Relaxed structures from a DFT study of an ordered monolayer of the alkyne C14H26 (R-C≡CH → RCC* + ½ H2, R = dodecyl) on bare Mo(110)

They can include metastable forms, forms that only their symmetry keeps from distorting, and reference structures, such as a clean host or a free molecule. Many lattices were held, and may come from another functional. Learned potentials proposed many of the starting structures, and made any amorphous part.

A slab (14 C, 25 H and 12 Mo atoms), relaxed in rev-vdW-DF2 with the first 6 atoms held:
51
Lattice="0.9076 5.1342 0 -3.6304 2.5671 0 0 0 42" pbc="T T F"
Mo -1.815 1.284 1
Mo -2.723 3.851 1
Mo 0 3.851 1
Mo 0 0 3.223
Mo -0.908 2.567 3.223
Mo -1.815 5.134 3.223
Mo -2.718 3.854 5.448
Mo -0.911 6.407 5.441
Mo -0.001 3.849 5.461
Mo -3.617 2.567 7.626
Mo -0.903 2.558 7.625
Mo -1.844 5.158 7.747
C -0.526 4.226 8.932
C 0.553 3.423 9.33
C -2.83 5.69 10.801
H -0.71 6.131 10.838
H -2.692 4.599 10.91
H -2.644 2.359 11.325
H -0.105 3.396 11.377
C -1.616 6.395 11.416
H -1.386 4.889 12.943
C -1.449 5.994 12.883
H -0.218 1.178 13.022
H -2.361 6.272 13.446
H -1.187 2.564 13.54
C -1.134 1.458 13.578
C -1.007 1.003 15.032
H -0.075 5.029 15.064
H -2.492 3.828 15.189
H -1.009 6.433 15.59
C 0.227 1.549 15.749
H 0.201 2.657 15.734
H -3.263 2.524 17.207
C -3.285 3.632 17.194
H -1.14 3.884 17.363
H -0.567 1.352 17.753
C -2.053 4.169 17.922
H -2.079 5.277 17.914
H -1.915 2.567 19.37
C -1.943 3.675 19.364
H 0.199 3.937 19.55
H -2.86 3.954 19.918
C -0.719 4.213 20.105
H -0.75 5.321 20.106
H -0.562 2.603 21.537
C -0.611 3.709 21.545
H -2.092 6.587 21.765
H -1.537 3.967 22.092
C 0.6 4.272 22.286
H 0.546 5.371 22.353
H 0.668 3.878 23.313

A slab (14 C, 25 H and 12 Mo atoms), relaxed in rev-vdW-DF2 with the first 6 atoms held:
51
Lattice="0.9076 5.1342 0 -3.6304 2.5671 0 0 0 42" pbc="T T F"
Mo -1.815 1.284 1
Mo -2.723 3.851 1
Mo 0 3.851 1
Mo 0 0 3.223
Mo -0.908 2.567 3.223
Mo -1.815 5.134 3.223
Mo -1.812 1.292 5.439
Mo -0.006 3.845 5.446
Mo -2.723 3.849 5.459
Mo -1.825 5.135 7.617
Mo 0.891 5.129 7.625
Mo -0.886 2.535 7.738
C -2.202 3.468 8.936
C -3.266 4.29 9.326
H -0.404 3.104 10.745
C 0.079 2.118 10.768
H -1.456 5.104 11.121
H -0.682 1.424 11.177
C -2.333 4.751 11.699
H -2.075 3.743 12.074
H -2.759 6.722 12.448
C -2.582 5.71 12.865
H 0.109 2.865 13.383
H -0.493 5.996 13.363
C -1.446 5.783 13.886
H -1.313 4.794 14.365
H -2.714 2.699 14.465
C -1.684 6.848 14.957
H -0.513 2.003 15.497
H -2.648 6.648 15.466
C -1.48 1.808 16.002
H -1.854 3.869 16.549
H -0.453 5.962 16.504
C -1.73 2.89 17.054
H -2.697 2.692 17.559
H 0.343 3.199 17.603
C -0.625 2.999 18.104
H -0.501 2.021 18.609
H -0.999 5.061 18.642
C -0.888 4.082 19.15
H -1.864 3.89 19.639
H -2.45 6.923 19.727
C 0.201 4.188 20.217
H -1.047 1.131 20.701
H 0.294 3.22 20.747
C -0.051 5.301 21.235
H -1.033 5.137 21.718
H -2.514 3.019 21.854
C -3.504 2.838 22.306
H -2.525 7.04 22.891
H -0.078 1.094 23.01

A slab (12 Mo atoms), relaxed in rev-vdW-DF2 with the first 6 atoms held:
12
Lattice="0.9076 5.1342 0 -3.6304 2.5671 0 0 0 42" pbc="T T F"
Mo -1.815 1.284 1
Mo -2.723 3.851 1
Mo 0 3.851 1
Mo 0 0 3.223
Mo -0.908 2.567 3.223
Mo -1.815 5.134 3.223
Mo -1.815 1.284 5.451
Mo -2.723 3.851 5.451
Mo 0 3.851 5.451
Mo 0 0.001 7.591
Mo -0.908 2.567 7.591
Mo -1.814 5.133 7.59

A slab (28 C, 50 H and 28 Mo atoms), relaxed in rev-vdW-DF2 with the first 14 atoms held:
106
Lattice="-9.076 2.5671 0 -0.9076 -5.1342 0 0 0 42" pbc="T T F"
Mo -2.723 -3.851 1
Mo -9.076 -1.284 1
Mo -6.353 -1.284 1
Mo -3.63 -1.284 1
Mo -0.908 -1.284 1
Mo -7.261 1.283 1
Mo -4.538 1.284 1
Mo -7.261 -2.567 3.223
Mo -4.538 -2.567 3.223
Mo -1.815 -2.567 3.223
Mo -8.168 0 3.223
Mo -5.446 0 3.223
Mo -2.723 0 3.223
Mo 0 0 3.223
Mo -0.896 -1.265 5.433
Mo -7.256 1.269 5.429
Mo -5.441 -3.842 5.467
Mo -2.72 -3.848 5.458
Mo -9.075 -1.286 5.471
Mo -6.351 -1.289 5.475
Mo -3.636 -1.296 5.459
Mo -7.276 -2.56 7.631
Mo -1.798 -2.579 7.611
Mo -2.704 -0.004 7.629
Mo -9.061 2.531 7.642
Mo -8.196 0.048 7.668
Mo -5.426 -0.007 7.65
Mo -4.565 -2.534 7.786
C -6.935 -0.88 8.943
C -3.226 -3.475 8.967
C -2.097 -4.252 9.233
C -5.859 -1.695 9.335
H -9.408 -0.082 10.433
H -9.682 -2.608 10.497
C -1.46 -4.473 10.592
C -5.555 -1.967 10.802
H -3.935 -0.536 10.8
H -4.964 -2.892 10.89
C -0.96 -3.157 11.196
H -6.51 -2.127 11.341
H -1.285 0.168 11.261
H -1.822 -2.484 11.377
C -4.788 -0.809 11.454
H -5.438 0.087 11.502
H -7.902 0.911 12.184
H -8.426 -1.531 12.281
C -9.218 -0.78 12.47
H -3.579 -2.035 12.756
C -4.264 -1.169 12.844
H -2.783 0.407 12.836
C -8.569 0.511 12.974
H -0.272 -1.286 13.137
H -0.779 -3.778 13.266
H -5.1 -1.514 13.485
C -3.535 -0.016 13.532
H -4.248 0.807 13.736
H -7.303 -3.172 14.012
H -7.012 -0.48 14.1
C -7.773 0.308 14.263
H -2.121 -1.247 14.608
H -2.303 -3.952 14.782
C -2.836 -0.429 14.827
C -7.085 1.569 14.786
H -8.746 -2.771 14.952
H -8.448 -0.088 15.048
C -3.003 -4.413 15.507
H -3.578 -0.859 15.529
H -3.724 -3.615 15.772
H -5.807 -2.184 15.888
H -5.569 0.515 15.914
C -6.312 1.318 16.082
H -0.604 -0.504 16.488
C -6.512 -2.584 16.645
H -0.776 -3.236 16.678
H -7.251 -1.779 16.824
C -1.32 0.298 16.755
H -7.012 0.924 16.847
C -1.477 -3.679 17.413
H -2.019 -0.153 17.487
H -2.194 -2.873 17.666
H -5.026 -3.695 17.761
H -4.309 -1.278 17.789
C -5.756 -2.882 17.94
H -9.061 -2.322 18.414
C -5.031 -1.674 18.532
H -8.323 0.083 18.561
H -6.468 -3.282 18.689
C -9.777 -1.515 18.667
H -5.758 -0.857 18.709
C -9.024 -0.348 19.305
H -1.398 -4.518 19.409
H -0.665 -2.105 19.547
H -3.569 -2.808 19.651
H -2.829 -0.379 19.718
C -4.294 -1.993 19.834
H -7.527 -1.534 20.321
C -3.571 -0.783 20.426
H -6.789 0.893 20.464
H -5.016 -2.392 20.571
C -8.246 -0.729 20.565
H -4.279 0.028 20.659
C -7.506 0.457 21.181
H -8.943 -1.159 21.307
H -3.039 -1.043 21.356
H -8.209 1.257 21.465
H -6.942 0.168 22.082

A slab (28 C, 50 H and 28 Mo atoms), relaxed in rev-vdW-DF2 with the first 14 atoms held:
106
Lattice="0 7.7012 0 -6.3532 2.5671 0 0 0 42" pbc="T T F"
Mo -1.815 1.284 1
Mo -5.446 3.851 1
Mo -2.723 3.851 1
Mo 0 3.851 1
Mo -3.63 6.418 1
Mo -0.908 6.418 1
Mo -4.538 8.985 1
Mo 0 0 3.223
Mo -3.63 2.567 3.223
Mo -0.908 2.567 3.223
Mo -4.538 5.134 3.223
Mo -1.815 5.134 3.223
Mo -5.446 7.701 3.223
Mo -2.723 7.701 3.223
Mo -1.793 1.305 5.423
Mo -5.457 3.835 5.441
Mo -3.631 6.431 5.432
Mo -0.929 6.388 5.424
Mo -2.745 3.856 5.498
Mo -6.322 6.404 5.492
Mo -4.536 8.989 5.476
Mo -6.308 2.555 7.608
Mo -2.723 7.692 7.56
Mo -3.612 2.553 7.688
Mo -0.983 2.582 7.668
Mo -1.784 5.155 7.655
Mo -5.509 7.722 7.687
Mo -4.47 5.098 7.789
C -6.097 4.219 8.944
C -4.161 6.919 8.951
C -3.013 6.167 9.249
C -4.995 3.416 9.299
H -0.587 5.084 10.106
H -2.834 2.089 10.501
C -2.439 6.069 10.652
C -4.694 3.187 10.777
H -1.814 3.989 10.754
C -1.38 4.997 10.885
H -1.992 7.061 10.861
H -4.211 8.78 10.952
C -3.736 2.058 11.153
H -4.3 4.141 11.178
H -5.662 3.032 11.296
H -3.262 5.951 11.383
H -5.271 6.605 11.796
C -0.728 5.12 12.258
H -0.23 6.107 12.338
H -1.468 1.063 12.374
H -0.208 3.028 12.454
C -3.309 2.165 12.62
C -6.072 6.583 12.56
H -2.85 3.158 12.792
H -1.514 5.117 13.04
H -2.816 7.788 12.971
C -2.335 1.077 13.067
H -4.211 2.14 13.266
H -3.662 5.579 13.628
C -5.476 6.716 13.961
H -4.965 7.694 14.052
H -6.345 2.712 14.203
H -5.011 4.619 14.243
C -4.507 5.6 14.344
C -1.826 1.251 14.498
H -1.343 2.242 14.603
H -6.301 6.743 14.702
H -1.331 6.868 14.808
C -0.844 7.857 14.913
H -2.686 1.259 15.197
H -2.135 4.63 15.465
C -3.962 5.751 15.764
H -3.466 6.736 15.863
H -4.838 9.455 16.024
H -3.483 3.662 16.07
C -2.989 4.648 16.172
C -0.31 0.306 16.336
H -6.168 3.857 16.446
H -4.81 5.773 16.478
H -6.186 8.481 16.614
C -5.69 9.464 16.732
H -1.161 8.018 17.047
H -0.623 3.703 17.32
C -2.462 4.81 17.598
H -1.974 5.798 17.697
H -1.971 2.724 17.907
H -3.331 8.478 17.88
C -1.485 3.713 18.018
C -5.163 9.596 18.16
H -4.66 2.874 18.279
H -3.316 4.827 18.303
H -4.696 7.499 18.42
C -4.203 8.479 18.564
H -6.019 9.612 18.864
H -5.478 5.31 19.175
C -0.973 3.869 19.45
H -0.487 4.856 19.558
H -1.883 7.438 19.748
H -0.475 1.772 19.798
C -6.35 5.331 19.852
C -3.715 8.594 20.009
H -3.217 1.871 20.146
H -1.834 3.878 20.145
H -3.259 6.486 20.342
C -2.764 7.468 20.412
H -4.59 8.602 20.686
H -5.974 5.468 20.878
H -2.4 7.59 21.444

A slab (28 Mo atoms), relaxed in rev-vdW-DF2 with the first 14 atoms held:
28
Lattice="0 7.7012 0 -6.3532 2.5671 0 0 0 42" pbc="T T F"
Mo -1.815 1.284 1
Mo -5.446 3.851 1
Mo -2.723 3.851 1
Mo 0 3.851 1
Mo -3.63 6.418 1
Mo -0.908 6.418 1
Mo -4.538 8.985 1
Mo 0 0 3.223
Mo -3.63 2.567 3.223
Mo -0.908 2.567 3.223
Mo -4.538 5.134 3.223
Mo -1.815 5.134 3.223
Mo -5.446 7.701 3.223
Mo -2.723 7.701 3.223
Mo -1.814 1.284 5.453
Mo -5.445 3.85 5.452
Mo -2.722 3.852 5.452
Mo -6.352 6.417 5.453
Mo -3.63 6.419 5.451
Mo -0.907 6.418 5.453
Mo -4.538 8.985 5.452
Mo -3.633 2.565 7.592
Mo -0.907 2.566 7.588
Mo -4.539 5.13 7.589
Mo -1.818 5.132 7.589
Mo -5.446 7.702 7.59
Mo -2.726 7.699 7.588
Mo -6.352 10.264 7.59

A slab (28 C, 50 H and 28 Mo atoms), relaxed in rev-vdW-DF2 with the first 14 atoms held:
106
Lattice="-9.076 2.5671 0 -0.9076 -5.1342 0 0 0 42" pbc="T T F"
Mo -2.723 -3.851 1
Mo -9.076 -1.284 1
Mo -6.353 -1.284 1
Mo -3.63 -1.284 1
Mo -0.908 -1.284 1
Mo -7.261 1.283 1
Mo -4.538 1.284 1
Mo -7.261 -2.567 3.223
Mo -4.538 -2.567 3.223
Mo -1.815 -2.567 3.223
Mo -8.168 0 3.223
Mo -5.446 0 3.223
Mo -2.723 0 3.223
Mo 0 0 3.223
Mo -6.37 -1.295 5.429
Mo -3.643 -1.263 5.447
Mo -4.53 1.28 5.447
Mo -2.725 -3.837 5.485
Mo -9.078 -1.294 5.47
Mo -0.918 -1.298 5.451
Mo -7.245 1.285 5.451
Mo -9.949 -2.565 7.625
Mo -8.134 -0.013 7.624
Mo -7.253 -2.573 7.661
Mo -4.541 -2.524 7.655
Mo -1.851 -2.496 7.722
Mo -5.403 0.008 7.667
Mo -2.656 0.019 7.655
C -9.597 -0.883 8.939
C -4.228 0.902 9.041
C -8.489 -1.686 9.235
C -4.012 -3.6 9.478
H -7.119 -2.745 10.532
H -2.135 -1.785 10.469
H -6.667 -0.226 10.524
C -7.915 -1.976 10.61
H -2.509 -4.274 10.813
C -3.344 -3.549 10.823
H -8.709 -2.422 11.243
C -2.785 -2.195 11.27
C -7.335 -0.717 11.261
H -3.607 -1.465 11.4
H -8.151 0.005 11.464
H -4.062 -3.922 11.58
H -5.784 -1.786 12.315
H -0.65 -0.673 12.274
H -5.194 0.66 12.295
H -1.198 -3.13 12.384
C -6.542 -1.007 12.533
C -1.975 -2.359 12.556
C -1.301 -1.089 13.069
C -5.843 0.233 13.086
H -7.204 -1.44 13.308
H -2.063 -0.312 13.274
H -6.595 1.016 13.312
H -2.627 -2.77 13.353
H -4.561 -3.514 14.103
H -9.116 -2.223 14.084
H -4.259 -0.832 14.104
H -8.788 0.449 14.113
C -0.47 -1.339 14.327
C -5.009 -0.05 14.334
C -4.303 1.185 14.889
C -8.852 2.474 14.873
H -1.438 -4.453 15.108
H -5.96 -3.167 15.122
H -1.12 -1.767 15.115
H -5.658 -0.483 15.122
H -3.012 -2.574 15.928
H -7.569 -1.267 15.915
H -2.717 0.112 15.9
H -7.253 1.415 15.876
C -3.468 0.892 16.135
C -8.011 2.187 16.116
C -3.671 -3.012 16.703
C -8.224 -1.713 16.689
H -4.422 -2.23 16.932
H -8.981 -0.939 16.924
H -4.119 0.452 16.915
H -8.656 1.737 16.896
H -2.101 -4.093 17.729
H -6.645 -2.791 17.706
H -1.472 -1.657 17.785
H -6.034 -0.349 17.771
C -7.401 -2.017 17.941
C -2.853 -3.314 17.958
C -2.156 -2.087 18.544
C -6.709 -0.79 18.531
H -3.516 -3.757 18.727
H -8.06 -2.468 18.709
H -2.907 -1.299 18.749
H -7.464 -0.01 18.749
H -0.622 -3.171 19.615
H -5.156 -1.869 19.581
H -4.547 0.6 19.648
H -9.06 1.857 19.665
C -1.372 -2.385 19.822
C -5.913 -1.093 19.801
C -0.682 -1.149 20.398
C -5.232 0.145 20.383
H -2.059 -2.813 20.576
H -6.59 -1.536 20.556
H -1.417 -0.369 20.655
H -5.974 0.913 20.656
H -4.646 -0.095 21.284
H -9.184 1.181 21.307

A slab (14 C, 25 H and 16 Mo atoms), relaxed in rev-vdW-DF2 with the first 8 atoms held:
55
Lattice="-5.4456 0 0 -0.9076 -5.1342 0 0 0 42" pbc="T T F"
Mo -5.446 -3.851 1
Mo -2.723 -3.851 1
Mo -3.63 -1.284 1
Mo -0.908 -1.284 1
Mo -4.538 -2.567 3.223
Mo -1.815 -2.567 3.223
Mo -2.723 0 3.223
Mo 0 0 3.223
Mo -3.638 -1.302 5.444
Mo -0.912 -1.265 5.438
Mo -5.444 -3.852 5.487
Mo -2.723 -3.851 5.463
Mo -3.654 -5.113 7.646
Mo -1.816 -2.574 7.634
Mo -4.543 -2.54 7.649
Mo -5.42 -0.061 7.688
C -2.158 -4.241 8.951
C -3.292 -3.458 9.234
C -3.835 -3.202 10.633
H -4.368 -2.231 10.664
H -4.61 -3.973 10.815
H -1.346 -1.815 10.961
H -2.131 -4.15 11.542
C -2.774 -3.27 11.736
C -1.895 -2.029 11.9
H -2.536 -1.145 12.09
H -4.891 -0.714 12.534
H -3.284 -3.462 12.698
H -5.708 -3.089 12.838
C -0.916 -2.224 13.061
C -5.495 -1.016 13.414
H -0.698 -0.151 13.649
H -1.493 -2.517 13.962
H -4 -4.923 14.142
H -3.923 -2.16 14.37
C -4.573 -1.295 14.603
C -3.701 -0.108 15.011
H -5.253 -4.378 15.264
H -5.188 -1.61 15.47
H -2.215 -4.026 15.717
H -2.122 -1.271 15.925
C -2.771 -0.412 16.186
C -2.808 -4.358 16.593
H -3.457 -3.501 16.858
H -3.373 -0.744 17.055
H -5.854 -3.129 17.264
H -0.297 -0.37 17.493
C -1.86 -4.651 17.756
C -0.998 -3.449 18.144
H -1.657 -2.597 18.393
H -2.447 -4.979 18.636
H -4.831 -4.575 19.09
C -5.504 -3.731 19.315
H -4.877 -2.857 19.553
H -6.072 -3.994 20.223

A slab (16 Mo atoms), relaxed in rev-vdW-DF2 with the first 8 atoms held:
16
Lattice="-5.4456 0 0 -0.9076 -5.1342 0 0 0 42" pbc="T T F"
Mo -5.446 -3.851 1
Mo -2.723 -3.851 1
Mo -3.63 -1.284 1
Mo -0.908 -1.284 1
Mo -4.538 -2.567 3.223
Mo -1.815 -2.567 3.223
Mo -2.723 0 3.223
Mo 0 0 3.223
Mo -5.445 -3.849 5.462
Mo -2.722 -3.85 5.462
Mo -3.63 -1.282 5.461
Mo -0.908 -1.283 5.462
Mo -4.54 -2.565 7.602
Mo -1.815 -2.571 7.604
Mo -2.723 -0.003 7.603
Mo -0.003 0 7.606

A slab (14 C, 25 H and 16 Mo atoms), relaxed in rev-vdW-DF2 with the first 8 atoms held:
55
Lattice="5.4456 0 0 -1.8152 5.1342 0 0 0 42" pbc="T T F"
Mo 0.908 1.284 1
Mo 3.63 1.284 1
Mo 0 3.851 1
Mo 2.723 3.851 1
Mo 0 0 3.223
Mo 2.723 0 3.223
Mo -0.908 2.567 3.223
Mo 1.815 2.567 3.223
Mo 3.637 1.28 5.403
Mo 0.905 1.288 5.492
Mo 0 3.85 5.459
Mo 2.721 3.852 5.492
Mo 2.728 0.024 7.637
Mo 1.851 2.543 7.63
Mo 4.524 2.556 7.649
Mo 5.412 0.027 7.699
C -0.544 4.249 8.973
C 0.575 3.444 9.19
H 2.056 2.276 10.22
H 2.364 4.902 10.423
C 1.28 3.036 10.471
H 0.563 2.511 11.134
C 1.952 4.213 11.19
H 1.948 0.194 11.614
H 2.829 3.841 11.749
H 3.839 1.776 11.912
C 1.049 4.994 12.141
C 3.603 1.064 12.729
H 0.711 4.328 12.96
H 4.584 0.724 13.119
H 1.873 2.144 13.471
H 3.86 3.694 13.601
C 2.855 1.791 13.845
C 3.644 2.972 14.412
H 2.63 1.075 14.66
H -0.814 2.612 14.762
H 0.212 0.499 15.226
H 1.929 4.014 15.224
C 2.938 3.696 15.556
C -1.736 4.916 16.059
H 2.774 2.991 16.393
H -0.714 4.605 16.354
H 3.82 0.772 16.949
H 0.248 2.449 16.883
C 4.852 0.485 17.236
C 0.159 1.724 17.716
H 1.196 1.442 17.985
H 2.93 4.907 18.076
H 3.907 2.683 18.648
H 0.334 4.395 18.576
C -0.5 2.407 18.914
C 0.258 3.648 19.383
H -0.582 1.682 19.744
H 1.286 3.388 19.689
H -0.235 4.129 20.242

A slab (14 C, 25 H and 16 Mo atoms), relaxed in rev-vdW-DF2 with the first 8 atoms held:
55
Lattice="3.6304 5.1342 0 -3.6304 2.5671 0 0 0 42" pbc="T T F"
Mo -1.815 1.284 1
Mo 0.908 1.284 1
Mo 0 3.851 1
Mo 2.723 3.851 1
Mo 0 0 3.223
Mo -0.908 2.567 3.223
Mo 1.815 2.567 3.223
Mo 0.908 5.134 3.223
Mo -0.005 3.849 5.401
Mo 0.912 1.291 5.49
Mo 2.72 3.847 5.486
Mo 1.812 6.418 5.453
Mo -0.888 2.581 7.648
Mo 1.781 2.591 7.583
Mo 0.902 5.106 7.626
Mo -3.581 2.535 7.762
C 2.35 6.027 8.934
C 1.241 6.784 9.33
H -1.095 5.993 10.375
C 0.816 6.904 10.789
H -3.185 2.791 10.98
H 0.105 4.863 11.022
C -0.288 5.893 11.131
H -1.939 1.601 11.446
H 0.849 2.599 12.011
C -0.893 6.089 12.519
H 2.348 4.556 12.602
C 1.611 2.53 12.814
H -1.622 4.064 12.767
H -0.105 5.997 13.292
H -0.94 1.815 13.675
C 0.943 2.761 14.169
H 0.542 3.793 14.208
H 0.224 0.739 14.459
C -0.179 1.77 14.479
H 1.71 2.706 14.967
H 0.887 6.22 15.362
C -0.851 2.028 15.827
H -1.252 3.06 15.846
H 2.058 5.144 16.132
C 1.659 6.176 16.156
H -0.085 1.989 16.627
H -0.905 5.512 17.071
H -3.023 2.337 17.533
C 1.003 6.437 17.511
H 0.272 4.421 17.811
C -0.119 5.457 17.851
H 1.777 6.394 18.303
H 0.947 2.214 18.814
C -0.749 5.709 19.221
H 2.491 4.177 19.257
H -1.495 3.686 19.555
C -1.868 4.723 19.556
H 0.038 5.654 19.996
H 1.326 2.356 20.547

A slab (16 Mo atoms), relaxed in rev-vdW-DF2 with the first 8 atoms held:
16
Lattice="3.6304 5.1342 0 -3.6304 2.5671 0 0 0 42" pbc="T T F"
Mo -1.815 1.284 1
Mo 0.908 1.284 1
Mo 0 3.851 1
Mo 2.723 3.851 1
Mo 0 0 3.223
Mo -0.908 2.567 3.223
Mo 1.815 2.567 3.223
Mo 0.908 5.134 3.223
Mo -1.815 1.284 5.46
Mo 0.907 1.283 5.46
Mo 0 3.851 5.46
Mo 2.723 3.851 5.46
Mo -0.905 2.569 7.599
Mo -1.815 5.133 7.599
Mo 0.908 5.133 7.599
Mo 3.63 5.132 7.599
